Relaxed point defects in InLiCdI4 (Pnma)

Each is one defect in a periodic cell, named by the atoms that it adds and removes. Nearby atoms may have rearranged, and its site needn't be the most stable one. Unless it was free, the lattice is the bulk crystal's, which may come from another functional.

In in place of one I atom (Cd12I47In13Li12, charge +1, atomic moments summing to 0.6 μB), relaxed in r2SCAN+rVV10:
84
Lattice="0 -12.9422 0 -13.8141 0 0 0 0 -15.8513" pbc="T T T"
I -5.167 -11.866 -15.727
I -5.127 -7.485 -15.365
I -5.12 -3.311 -15.372
I -1.282 -11.865 -14.714
I -1.255 -7.579 -14.737
I -1.249 -3.203 -14.75
Li -7.756 -11.862 -14.502
Li -7.761 -3.257 -14.35
Li -7.768 -7.526 -14.347
Cd -13.03 -9.703 -13.964
Cd -12.996 -5.391 -14.038
Cd -13.027 -1.08 -13.968
I -11.068 -11.86 -13.486
I -11.04 -7.565 -13.466
I -11.037 -3.214 -13.465
In -4 -9.754 -13.243
In -3.979 -1.045 -13.247
In -3.826 -5.399 -13.089
I -7.3 -9.739 -12.534
I -7.289 -1.046 -12.536
I -7.256 -5.388 -12.421
I -0.356 -5.39 -11.356
I -0.399 -9.71 -11.3
I -0.394 -1.066 -11.302
In -10.879 -9.707 -10.492
In -10.841 -5.386 -10.523
In -10.875 -1.072 -10.496
I -4.156 -7.589 -10.369
I -4.147 -3.202 -10.365
I -4.181 -11.861 -10.298
Cd -6.175 -9.713 -9.791
Cd -6.165 -1.073 -9.789
Cd -6.128 -5.393 -9.741
Li -0.83 -11.861 -9.383
Li -0.859 -7.534 -9.424
Li -0.864 -3.246 -9.425
I -8.191 -11.864 -9.056
I -8.21 -7.593 -9.061
I -8.209 -3.195 -9.063
I -12.072 -7.53 -8.3
I -12.073 -3.248 -8.302
I -12.047 -11.863 -8.248
I -1.708 -5.394 -7.604
I -1.661 -9.716 -7.525
I -1.661 -1.067 -7.525
I -5.54 -9.636 -6.818
I -5.584 -5.397 -6.818
I -5.528 -1.157 -6.813
Li -12.836 -9.653 -6.455
Li -12.832 -1.129 -6.454
Li -12.942 -5.39 -6.442
Cd -7.564 -11.868 -6.146
Cd -7.642 -7.577 -6.112
Cd -7.642 -3.217 -6.113
I -9.568 -5.396 -5.555
In -3.014 -11.865 -5.489
I -9.701 -9.619 -5.411
In -2.936 -7.524 -5.382
In -2.943 -3.266 -5.387
I -9.702 -1.169 -5.41
I -13.451 -11.861 -4.489
I -13.425 -7.536 -4.516
I -13.42 -3.248 -4.518
I -6.449 -7.594 -3.39
I -6.439 -3.191 -3.394
In -7.75 -11.874 -3.146
In -10.763 -11.857 -2.763
In -9.826 -7.489 -2.604
In -9.825 -3.301 -2.608
I -2.746 -9.677 -2.454
I -2.736 -1.11 -2.45
I -2.77 -5.391 -2.398
Cd -0.905 -11.861 -1.762
Cd -0.79 -7.493 -1.839
Cd -0.781 -3.293 -1.847
Li -5.977 -5.397 -1.482
Li -5.773 -9.46 -1.271
Li -5.765 -1.332 -1.267
I -12.51 -9.694 -1.128
I -12.504 -5.389 -1.114
I -12.504 -1.086 -1.125
I -8.549 -9.73 -0.55
I -8.542 -1.059 -0.55
I -8.565 -5.394 -0.326

In in place of one I atom (Cd12I47In13Li12, charge +3, atomic moments summing to 0.7 μB), loosely relaxed in r2SCAN+rVV10:
84
Lattice="0 -12.9422 0 -13.8141 0 0 0 0 -15.8513" pbc="T T T"
I -5.051 -11.858 -15.514
I -5.329 -7.544 -15.461
I -5.314 -3.232 -15.465
I -1.502 -7.438 -14.823
I -1.495 -3.359 -14.809
I -1.184 -11.875 -14.7
Li -7.57 -11.86 -14.426
Li -7.874 -7.468 -14.304
Li -7.856 -3.319 -14.297
Cd -13.375 -9.407 -14.181
Cd -13.356 -1.393 -14.174
Cd -13.097 -5.405 -14.055
I -11.144 -7.644 -13.485
I -11.142 -3.17 -13.473
In -4.011 -9.663 -13.286
In -4.144 -5.393 -13.254
In -4.009 -1.107 -13.296
I -7.421 -9.707 -12.495
I -7.403 -1.077 -12.503
I -7.413 -5.395 -12.38
In -11.9 -11.846 -11.685
I -0.429 -9.695 -11.387
I -0.386 -5.404 -11.358
I -0.4 -1.099 -11.377
In -10.974 -5.406 -10.523
I -4.217 -11.862 -10.413
In -10.488 -9.355 -10.364
I -4.185 -7.567 -10.385
I -4.171 -3.218 -10.396
In -10.523 -1.428 -10.364
Cd -6.143 -9.697 -9.81
Cd -6.047 -5.385 -9.766
Cd -6.133 -1.087 -9.815
Li -0.883 -7.524 -9.35
Li -0.892 -3.277 -9.359
Li -1.124 -11.872 -9.323
I -8.255 -11.858 -9.108
I -8.204 -7.539 -8.998
I -8.198 -3.239 -9.006
I -12.139 -11.867 -8.463
I -12.073 -7.564 -8.282
I -12.076 -3.23 -8.289
I -1.739 -9.701 -7.603
I -1.698 -5.397 -7.573
I -1.746 -1.101 -7.612
I -5.597 -9.699 -6.876
I -5.599 -1.08 -6.882
I -5.568 -5.387 -6.846
Li -12.99 -9.728 -6.462
Li -13.001 -1.072 -6.463
Li -12.937 -5.399 -6.371
Cd -7.57 -11.857 -6.239
Cd -7.601 -7.547 -6.04
Cd -7.597 -3.229 -6.047
I -9.586 -5.38 -5.523
In -2.855 -11.872 -5.369
I -9.571 -9.792 -5.368
I -9.562 -0.984 -5.371
In -2.924 -7.549 -5.343
In -2.931 -3.251 -5.342
I -13.402 -11.874 -4.571
I -13.376 -7.576 -4.555
I -13.378 -3.224 -4.552
I -6.32 -11.86 -3.471
I -6.446 -7.536 -3.393
I -6.45 -3.232 -3.397
In -9.14 -11.863 -2.681
In -9.826 -7.492 -2.641
In -9.82 -3.275 -2.648
I -2.766 -5.395 -2.49
I -2.692 -9.718 -2.417
I -2.694 -1.077 -2.412
Cd -0.7 -11.873 -1.852
Cd -0.76 -7.526 -1.913
Cd -0.764 -3.271 -1.906
Li -5.741 -9.68 -1.534
Li -6.068 -5.385 -1.482
Li -5.746 -1.097 -1.529
I -12.492 -9.704 -1.126
I -12.557 -5.4 -1.113
I -12.489 -1.098 -1.121
I -8.568 -9.813 -0.558
I -8.569 -0.946 -0.542
I -8.691 -5.381 -0.368

In in place of one I atom (Cd12I47In13Li12, charge -1, atomic moments summing to 0.5 μB), relaxed in r2SCAN+rVV10:
84
Lattice="0 -12.9422 0 -13.8141 0 0 0 0 -15.8513" pbc="T T T"
I -5.181 -11.884 -15.597
I -5.255 -7.56 -15.473
I -5.206 -3.234 -15.508
I -1.476 -11.831 -14.873
I -1.224 -3.175 -14.75
I -1.324 -7.479 -14.747
Li -7.51 -11.88 -14.267
Li -7.889 -7.535 -14.283
Li -7.829 -3.272 -14.306
Cd -13.071 -5.407 -14.031
Cd -12.648 -0.591 -13.965
Cd -12.626 -10.572 -13.89
I -11.094 -7.535 -13.36
In -3.774 -5.38 -13.373
In -3.834 -9.692 -13.332
I -11.057 -3.297 -13.348
In -3.799 -1.106 -13.333
In -10.165 -12.026 -13.045
I -7.177 -9.686 -12.42
I -7.286 -5.399 -12.424
I -7.092 -1.157 -12.426
I -0.606 -9.724 -11.382
I -0.408 -5.375 -11.329
I -0.622 -1.04 -11.346
In -11.305 -9.822 -10.804
In -10.743 -5.422 -10.708
In -11.363 -0.917 -10.663
I -4.173 -11.863 -10.288
I -4.151 -7.551 -10.326
I -4.139 -3.259 -10.295
Cd -6.126 -9.717 -9.704
Cd -6.12 -5.407 -9.743
Cd -6.104 -1.093 -9.68
Li -0.967 -7.567 -9.481
Li -0.996 -3.209 -9.463
Li -1.105 -11.834 -9.422
I -8.225 -11.891 -9.056
I -8.192 -7.59 -9.053
I -8.186 -3.229 -9.047
I -12.09 -7.669 -8.488
I -12.083 -3.082 -8.51
I -12.206 -11.85 -8.324
I -1.605 -5.394 -7.572
I -1.751 -9.669 -7.506
I -1.747 -1.089 -7.487
I -5.615 -9.73 -6.762
I -5.582 -5.415 -6.776
I -5.602 -1.089 -6.74
Li -12.937 -9.652 -6.467
Li -12.933 -1.099 -6.462
Li -12.834 -5.427 -6.424
Cd -7.71 -11.876 -6.12
Cd -7.68 -7.563 -6.106
Cd -7.677 -3.244 -6.105
I -9.675 -9.71 -5.53
I -9.677 -5.396 -5.533
I -9.676 -1.091 -5.519
In -2.933 -11.858 -5.323
In -2.887 -7.502 -5.326
In -2.88 -3.28 -5.342
I -13.428 -11.839 -4.572
I -13.367 -3.255 -4.585
I -13.372 -7.54 -4.548
I -6.599 -11.875 -3.39
I -6.578 -7.564 -3.376
I -6.559 -3.246 -3.383
In -9.93 -11.851 -2.583
I -2.735 -9.66 -2.504
In -9.891 -7.597 -2.508
In -9.873 -3.215 -2.533
I -2.718 -1.102 -2.513
I -2.697 -5.373 -2.437
Cd -0.765 -11.841 -1.866
Cd -0.754 -7.552 -1.779
Cd -0.737 -3.216 -1.805
Li -6.038 -5.405 -1.451
Li -6.115 -1.093 -1.452
Li -6.112 -9.713 -1.445
I -12.528 -1.063 -1.198
I -12.563 -9.692 -1.087
I -12.479 -5.378 -1.142
I -8.646 -5.396 -0.355
I -8.714 -9.776 -0.244
I -8.716 -1.041 -0.249

In in place of one Li atom (Cd12I48In13Li11, charge +2), relaxed in r2SCAN+rVV10:
84
Lattice="0 -12.9422 0 -13.8141 0 0 0 0 -15.8513" pbc="T T T"
I -5.224 -11.87 -15.389
I -5.229 -7.592 -15.435
I -5.22 -3.2 -15.444
I -1.269 -11.862 -14.728
I -1.317 -7.53 -14.74
I -1.318 -3.258 -14.739
Li -7.857 -7.484 -14.399
Li -7.84 -3.318 -14.391
In -7.943 -11.867 -14.33
Cd -13.06 -9.628 -14.057
Cd -13.059 -1.156 -14.06
Cd -13.028 -5.392 -14.024
I -11.01 -11.864 -13.458
I -11.066 -7.551 -13.459
I -11.069 -3.235 -13.451
In -4.015 -5.396 -13.297
In -3.732 -9.616 -13.211
In -3.731 -1.176 -13.205
I -7.335 -5.399 -12.452
I -7.412 -9.716 -12.446
I -7.387 -1.085 -12.447
I -0.358 -9.724 -11.359
I -0.357 -1.065 -11.359
I -0.384 -5.392 -11.332
In -10.921 -5.396 -10.499
I -4.206 -11.864 -10.381
In -10.901 -9.685 -10.446
I -4.232 -7.58 -10.368
I -4.231 -3.215 -10.367
In -10.898 -1.1 -10.448
Cd -6.186 -5.394 -9.745
Cd -6.081 -9.73 -9.584
Cd -6.084 -1.058 -9.587
Li -0.866 -11.865 -9.388
Li -0.861 -7.548 -9.406
Li -0.862 -3.24 -9.405
I -8.195 -7.597 -9.051
I -8.197 -3.192 -9.052
I -8.153 -11.864 -9.031
I -12.081 -11.865 -8.285
I -12.083 -7.543 -8.281
I -12.085 -3.242 -8.283
I -1.721 -9.707 -7.588
I -1.734 -5.395 -7.585
I -1.72 -1.081 -7.589
I -5.618 -5.395 -6.804
I -5.57 -9.717 -6.697
I -5.571 -1.07 -6.699
Li -12.939 -9.703 -6.455
Li -12.939 -1.082 -6.456
Li -12.958 -5.393 -6.44
Cd -7.649 -11.865 -6.067
Cd -7.639 -7.549 -6.092
Cd -7.637 -3.237 -6.095
I -9.64 -9.697 -5.536
I -9.654 -5.389 -5.459
I -9.638 -1.089 -5.542
In -2.871 -11.866 -5.353
In -2.88 -7.539 -5.352
In -2.88 -3.247 -5.352
I -13.388 -11.863 -4.525
I -13.403 -7.555 -4.523
I -13.399 -3.227 -4.524
I -6.548 -7.536 -3.371
I -6.536 -3.241 -3.375
I -6.562 -11.863 -3.344
In -10.025 -11.863 -2.832
In -9.907 -7.498 -2.69
In -9.878 -3.287 -2.693
I -2.744 -9.727 -2.388
I -2.754 -5.394 -2.406
I -2.745 -1.063 -2.391
Cd -0.767 -11.866 -1.838
Cd -0.784 -7.539 -1.842
Cd -0.781 -3.246 -1.844
Li -5.921 -9.667 -1.571
Li -5.919 -1.112 -1.564
Li -5.969 -5.39 -1.464
I -12.529 -9.707 -1.112
I -12.512 -5.39 -1.127
I -12.529 -1.072 -1.118
I -8.643 -9.754 -0.387
I -8.637 -5.387 -0.429
I -8.645 -1.028 -0.379

In in place of one Li atom (Cd12I48In13Li11, charge +1, atomic moments summing to 0.7 μB), relaxed in r2SCAN+rVV10:
84
Lattice="0 -12.9422 0 -13.8141 0 0 0 0 -15.8513" pbc="T T T"
I -5.171 -11.868 -15.47
I -5.212 -7.572 -15.458
I -5.208 -3.217 -15.453
I -1.314 -11.862 -14.72
I -1.322 -7.536 -14.733
I -1.327 -3.252 -14.729
Li -7.843 -7.494 -14.397
Li -7.834 -3.297 -14.389
In -7.954 -11.862 -14.338
Cd -13.096 -9.656 -14.044
Cd -13.041 -5.391 -14.029
Cd -13.091 -1.128 -14.043
I -11.136 -11.86 -13.452
I -11.083 -7.559 -13.457
I -11.08 -3.228 -13.446
In -4.019 -5.397 -13.277
In -3.86 -9.648 -13.217
In -3.855 -1.14 -13.214
I -7.292 -9.617 -12.393
I -7.325 -5.397 -12.444
I -7.298 -1.17 -12.386
I -0.383 -9.708 -11.329
I -0.379 -5.393 -11.331
I -0.382 -1.076 -11.329
In -10.897 -9.69 -10.471
In -10.902 -5.395 -10.505
In -10.895 -1.091 -10.472
I -4.18 -11.865 -10.346
I -4.18 -7.553 -10.326
I -4.178 -3.245 -10.336
Cd -6.167 -5.397 -9.74
Cd -6.087 -9.71 -9.641
Cd -6.086 -1.086 -9.642
Li -0.874 -11.865 -9.394
Li -0.872 -7.547 -9.408
Li -0.871 -3.241 -9.41
I -8.159 -11.859 -9.041
I -8.191 -7.573 -9.02
I -8.191 -3.221 -9.023
I -12.082 -11.863 -8.285
I -12.09 -7.549 -8.287
I -12.087 -3.237 -8.288
I -1.71 -9.707 -7.569
I -1.709 -5.394 -7.573
I -1.711 -1.081 -7.57
I -5.581 -5.394 -6.805
I -5.58 -9.712 -6.74
I -5.575 -1.078 -6.737
Li -12.926 -9.705 -6.443
Li -12.936 -5.392 -6.437
Li -12.926 -1.082 -6.448
Cd -7.657 -11.866 -6.088
Cd -7.636 -7.543 -6.092
Cd -7.638 -3.248 -6.094
I -9.633 -9.704 -5.515
I -9.63 -5.394 -5.531
I -9.63 -1.081 -5.521
In -2.886 -11.868 -5.35
In -2.897 -7.541 -5.351
In -2.893 -3.245 -5.353
I -13.407 -11.868 -4.525
I -13.419 -7.549 -4.525
I -13.415 -3.234 -4.527
I -6.546 -11.864 -3.367
I -6.518 -7.526 -3.392
I -6.514 -3.259 -3.396
In -9.944 -11.867 -2.73
In -9.877 -7.487 -2.668
In -9.869 -3.294 -2.67
I -2.746 -9.71 -2.414
I -2.744 -5.39 -2.405
I -2.745 -1.079 -2.408
Cd -0.777 -11.865 -1.826
Cd -0.779 -7.543 -1.833
Cd -0.775 -3.242 -1.833
Li -5.95 -9.67 -1.559
Li -5.945 -1.115 -1.556
Li -5.987 -5.391 -1.462
I -12.54 -9.704 -1.123
I -12.521 -5.392 -1.124
I -12.535 -1.079 -1.123
I -8.653 -9.644 -0.462
I -8.643 -1.139 -0.458
I -8.632 -5.388 -0.398

In in place of one Cd atom (Cd11I48In13Li12, charge +1), loosely relaxed in r2SCAN+rVV10:
84
Lattice="0 -12.9422 0 -13.8141 0 0 0 0 -15.8513" pbc="T T T"
I -5.201 -11.865 -15.541
I -5.2 -7.546 -15.477
I -5.205 -3.243 -15.476
I -1.313 -11.863 -14.727
I -1.31 -7.553 -14.725
I -1.31 -3.232 -14.723
Li -7.806 -11.864 -14.379
Li -7.815 -7.55 -14.348
Li -7.817 -3.236 -14.346
Cd -13.06 -9.708 -14.029
Cd -13.057 -5.392 -14.033
Cd -13.058 -1.077 -14.03
I -11.093 -11.862 -13.457
I -11.088 -7.55 -13.45
I -11.086 -3.235 -13.448
In -3.987 -9.718 -13.3
In -3.969 -5.394 -13.264
In -3.982 -1.071 -13.296
I -7.33 -9.727 -12.452
I -7.326 -1.062 -12.455
I -7.304 -5.394 -12.445
I -0.397 -9.707 -11.326
I -0.384 -5.393 -11.322
I -0.396 -1.078 -11.328
In -10.942 -9.703 -10.526
In -10.916 -5.395 -10.516
In -10.941 -1.081 -10.527
I -4.208 -11.861 -10.33
I -4.17 -7.551 -10.34
I -4.164 -3.242 -10.337
Cd -6.134 -9.685 -9.796
Cd -6.141 -5.396 -9.763
Cd -6.129 -1.106 -9.794
Li -0.889 -11.864 -9.412
Li -0.878 -7.549 -9.41
Li -0.875 -3.235 -9.41
I -8.222 -11.862 -8.983
I -8.189 -7.582 -9.029
I -8.189 -3.219 -9.03
I -12.107 -11.862 -8.285
I -12.084 -7.563 -8.28
I -12.082 -3.224 -8.284
I -1.753 -9.706 -7.57
I -1.707 -5.393 -7.558
I -1.748 -1.08 -7.572
I -5.625 -9.773 -6.786
I -5.561 -5.395 -6.813
I -5.617 -1.012 -6.781
Li -12.984 -9.715 -6.464
Li -12.982 -1.07 -6.468
Li -12.921 -5.393 -6.448
In -7.613 -11.866 -6.107
Cd -7.643 -7.489 -6.105
Cd -7.639 -3.298 -6.109
I -9.559 -9.77 -5.549
I -9.643 -5.395 -5.52
I -9.556 -1.018 -5.547
In -2.86 -11.865 -5.326
In -2.873 -7.535 -5.32
In -2.869 -3.252 -5.323
I -13.417 -11.865 -4.525
I -13.42 -7.56 -4.529
I -13.413 -3.224 -4.533
I -6.543 -11.866 -3.443
I -6.518 -7.552 -3.417
I -6.512 -3.232 -3.416
In -9.84 -7.539 -2.554
In -9.832 -3.24 -2.556
In -9.952 -11.863 -2.491
I -2.726 -9.701 -2.409
I -2.732 -5.391 -2.412
I -2.729 -1.087 -2.41
Cd -0.77 -11.866 -1.814
Cd -0.76 -7.544 -1.817
Cd -0.758 -3.238 -1.819
Li -5.992 -9.662 -1.462
Li -5.994 -5.392 -1.495
Li -5.991 -1.126 -1.464
I -12.512 -9.705 -1.126
I -12.505 -5.389 -1.131
I -12.511 -1.079 -1.123
I -8.622 -9.705 -0.388
I -8.623 -5.391 -0.392
I -8.618 -1.078 -0.387

In in place of one Cd atom (Cd11I48In13Li12, charge -1), relaxed in r2SCAN+rVV10:
84
Lattice="0 -12.9422 0 -13.8141 0 0 0 0 -15.8513" pbc="T T T"
I -5.153 -7.546 -15.505
I -5.149 -3.238 -15.503
I -5.151 -11.859 -15.372
I -1.277 -11.863 -14.723
I -1.298 -7.558 -14.721
I -1.298 -3.228 -14.727
Li -7.792 -11.865 -14.367
Li -7.758 -7.535 -14.412
Li -7.758 -3.252 -14.411
Cd -13.043 -9.706 -14.036
Cd -13.059 -5.392 -14.019
Cd -13.043 -1.08 -14.036
I -11.089 -7.552 -13.45
I -11.069 -11.861 -13.423
I -11.088 -3.235 -13.445
In -3.981 -5.393 -13.264
In -3.958 -9.686 -13.242
In -3.958 -1.097 -13.246
I -7.251 -9.636 -12.524
I -7.242 -1.153 -12.526
I -7.275 -5.395 -12.439
I -0.387 -9.715 -11.324
I -0.405 -5.394 -11.328
I -0.389 -1.072 -11.324
In -10.868 -9.698 -10.512
In -10.883 -5.392 -10.504
In -10.866 -1.089 -10.51
I -4.161 -11.86 -10.353
I -4.168 -7.541 -10.353
I -4.166 -3.252 -10.361
Cd -6.163 -9.704 -9.781
Cd -6.157 -1.087 -9.779
Cd -6.154 -5.396 -9.724
I -8.217 -11.868 -9.408
Li -0.854 -11.866 -9.388
Li -0.918 -7.556 -9.419
Li -0.923 -3.228 -9.418
I -8.246 -7.555 -9.075
I -8.246 -3.238 -9.07
I -12.029 -11.865 -8.287
I -12.127 -7.518 -8.323
I -12.13 -3.265 -8.325
I -1.741 -5.394 -7.568
I -1.669 -9.712 -7.533
I -1.672 -1.072 -7.528
I -5.549 -9.569 -6.879
I -5.554 -1.223 -6.871
I -5.658 -5.392 -6.796
Li -12.833 -9.671 -6.393
Li -12.937 -5.39 -6.439
Li -12.836 -1.112 -6.394
In -7.823 -11.865 -6.163
Cd -7.709 -7.603 -6.099
Cd -7.705 -3.189 -6.097
I -9.629 -5.391 -5.554
In -2.969 -7.551 -5.364
In -2.98 -3.237 -5.366
I -9.875 -1.318 -5.351
In -2.974 -11.86 -5.344
I -9.881 -9.469 -5.343
I -13.434 -11.862 -4.529
I -13.471 -7.512 -4.512
I -13.469 -3.267 -4.515
I -6.539 -7.554 -3.391
I -6.534 -3.236 -3.391
I -6.338 -11.866 -3.273
In -9.659 -11.868 -2.663
In -9.878 -7.499 -2.583
In -9.871 -3.293 -2.585
I -2.714 -9.714 -2.396
I -2.733 -5.391 -2.391
I -2.714 -1.076 -2.397
Cd -0.733 -11.865 -1.827
Cd -0.771 -7.551 -1.815
Cd -0.77 -3.232 -1.82
Li -6.011 -9.731 -1.453
Li -6.032 -5.393 -1.487
Li -6.009 -1.057 -1.456
I -12.492 -9.701 -1.137
I -12.535 -5.385 -1.099
I -12.493 -1.079 -1.137
I -8.629 -9.705 -0.367
I -8.626 -1.08 -0.369
I -8.598 -5.393 -0.28

Li in place of one Cd atom (Cd23I96In24Li25, charge -1), relaxed in r2SCAN+rVV10:
168
Lattice="-13.8141 -12.9422 0 13.8141 -12.9422 0 0 -12.9422 15.8513" pbc="T T T"
I -5.185 -20.498 0.366
I -5.189 -16.176 0.368
I 8.629 -16.169 0.368
I -5.192 -11.863 0.368
I 8.63 -11.864 0.414
I -5.189 -7.55 0.369
I -1.302 -24.81 1.118
I -1.305 -20.493 1.119
I -1.308 -16.18 1.127
I -1.307 -11.866 1.122
I -1.309 -7.554 1.128
I -1.304 -3.241 1.12
Li 6.01 -20.489 1.485
Li -7.803 -16.183 1.486
Li 6.009 -16.17 1.465
Li -7.803 -11.865 1.497
Li 6 -11.865 1.466
Li 6.01 -7.56 1.463
Cd 0.759 -22.651 1.826
Cd 0.759 -18.337 1.817
Cd -13.055 -14.024 1.826
Cd 0.76 -14.022 1.807
Cd 0.759 -9.709 1.808
Cd 0.76 -5.395 1.817
I 2.734 -24.809 2.409
I 2.728 -20.494 2.409
I -11.085 -16.18 2.409
I 2.727 -16.179 2.402
I 2.729 -11.865 2.4
I 2.728 -7.553 2.401
In -3.987 -22.646 2.585
In -3.998 -18.341 2.584
In 9.816 -18.33 2.585
In -4 -14.022 2.601
In 9.828 -14.027 2.587
In -4.001 -9.707 2.602
I -7.298 -18.346 3.396
I 6.514 -18.326 3.398
I -7.294 -14.027 3.397
I 6.511 -14.019 3.4
I -7.295 -9.699 3.397
I 6.511 -9.706 3.4
I -0.396 -26.964 4.527
I -0.395 -22.652 4.527
I -0.398 -18.335 4.523
I -0.39 -14.02 4.521
I -0.391 -9.709 4.523
I -0.396 -5.396 4.523
In -10.894 -18.327 5.346
In 2.918 -18.342 5.346
In 2.916 -14.023 5.342
In 2.916 -9.704 5.342
In 2.969 -26.941 5.361
In 2.969 -22.669 5.362
I -4.179 -24.805 5.525
I -4.181 -20.483 5.529
I 9.62 -20.505 5.512
I -4.193 -16.164 5.509
I 9.632 -16.187 5.53
I -4.164 -11.863 5.508
Cd 7.631 -22.688 6.147
Cd -6.151 -22.643 6.103
Cd 7.661 -18.354 6.114
Cd -6.151 -18.315 6.113
Cd -6.184 -13.979 6.146
Cd 7.663 -14.025 6.103
Li -0.909 -29.121 6.434
Li -0.902 -24.806 6.436
Li -0.909 -20.491 6.434
Li -0.918 -16.171 6.437
Li -0.914 -11.864 6.438
Li -0.917 -7.555 6.437
I 5.593 -24.803 6.818
I -8.221 -20.49 6.793
I 5.579 -20.476 6.793
I -8.233 -16.19 6.79
I 5.594 -16.174 6.795
I 5.596 -11.861 6.799
I 1.703 -29.128 7.541
I 1.707 -24.808 7.545
I -12.109 -20.496 7.549
I 1.702 -20.487 7.543
I 1.705 -16.177 7.548
I 1.709 -11.865 7.549
I -1.708 -26.965 8.305
I -1.708 -22.645 8.306
I -1.727 -18.328 8.292
I 12.087 -18.34 8.291
I -1.72 -14.014 8.295
I -1.72 -9.71 8.294
I -5.613 -26.965 9.048
I -5.612 -22.654 9.048
I 8.202 -22.631 9.053
I -5.62 -18.333 9.053
I 8.191 -18.343 9.055
I -5.611 -14.043 9.05
Li 0.894 -31.279 9.411
Li 0.942 -26.971 9.425
Li 0.942 -22.643 9.426
Li 0.893 -18.333 9.412
Li 0.885 -14.018 9.418
Li 0.885 -9.709 9.417
Cd -7.677 -24.807 9.743
Cd -7.678 -20.476 9.744
Cd 6.135 -16.197 9.744
Li 6.151 -24.805 9.768
Cd 6.113 -20.578 9.757
Cd -7.698 -16.096 9.755
I -9.643 -22.65 10.327
I -9.644 -18.328 10.325
I 4.17 -18.345 10.33
I 4.171 -14.024 10.328
I 4.139 -26.966 10.358
I 4.136 -22.655 10.357
In -2.933 -29.132 10.503
In -2.921 -24.807 10.503
In -2.932 -20.481 10.503
In 10.833 -20.517 10.484
In -2.982 -16.153 10.484
In -3.033 -11.862 10.502
I 0.386 -33.434 11.318
I 0.371 -29.129 11.319
I 0.373 -24.807 11.317
I 0.372 -20.483 11.322
I 0.386 -16.176 11.319
I 0.387 -11.862 11.32
I 7.315 -24.808 12.435
I -6.521 -29.116 12.456
I 7.302 -29.129 12.461
I -6.523 -24.808 12.45
I -6.519 -20.498 12.456
I 7.297 -20.484 12.462
In 4.101 -24.806 13.128
In 3.98 -29.075 13.219
In 3.98 -20.538 13.221
In -9.841 -24.807 13.267
In -9.831 -20.471 13.268
In 3.984 -16.198 13.268
I -2.738 -31.27 13.45
I -2.739 -26.959 13.447
I -2.739 -22.651 13.45
I 11.077 -22.646 13.445
I -2.738 -18.34 13.45
I -2.736 -14.02 13.446
Cd -0.767 -33.427 14.019
Cd -0.762 -29.112 14.034
Cd -0.756 -24.804 14.03
Cd 13.049 -24.804 14.015
Cd -0.763 -20.496 14.035
Cd -0.767 -16.182 14.019
Li 7.786 -26.914 14.33
Li 7.786 -22.7 14.328
Li -6.021 -31.28 14.369
Li -6.016 -26.962 14.368
Li -6.015 -22.651 14.368
Li -6.02 -18.333 14.37
I 1.302 -35.587 14.727
I 1.301 -31.274 14.726
I 1.3 -26.961 14.719
I 1.298 -22.646 14.719
I 1.301 -18.334 14.726
I 1.302 -14.021 14.728
I 5.186 -31.287 15.486
I -8.63 -26.962 15.482
I 5.188 -26.973 15.488
I -8.63 -22.656 15.481
I 5.19 -22.645 15.488
I 5.184 -18.329 15.486
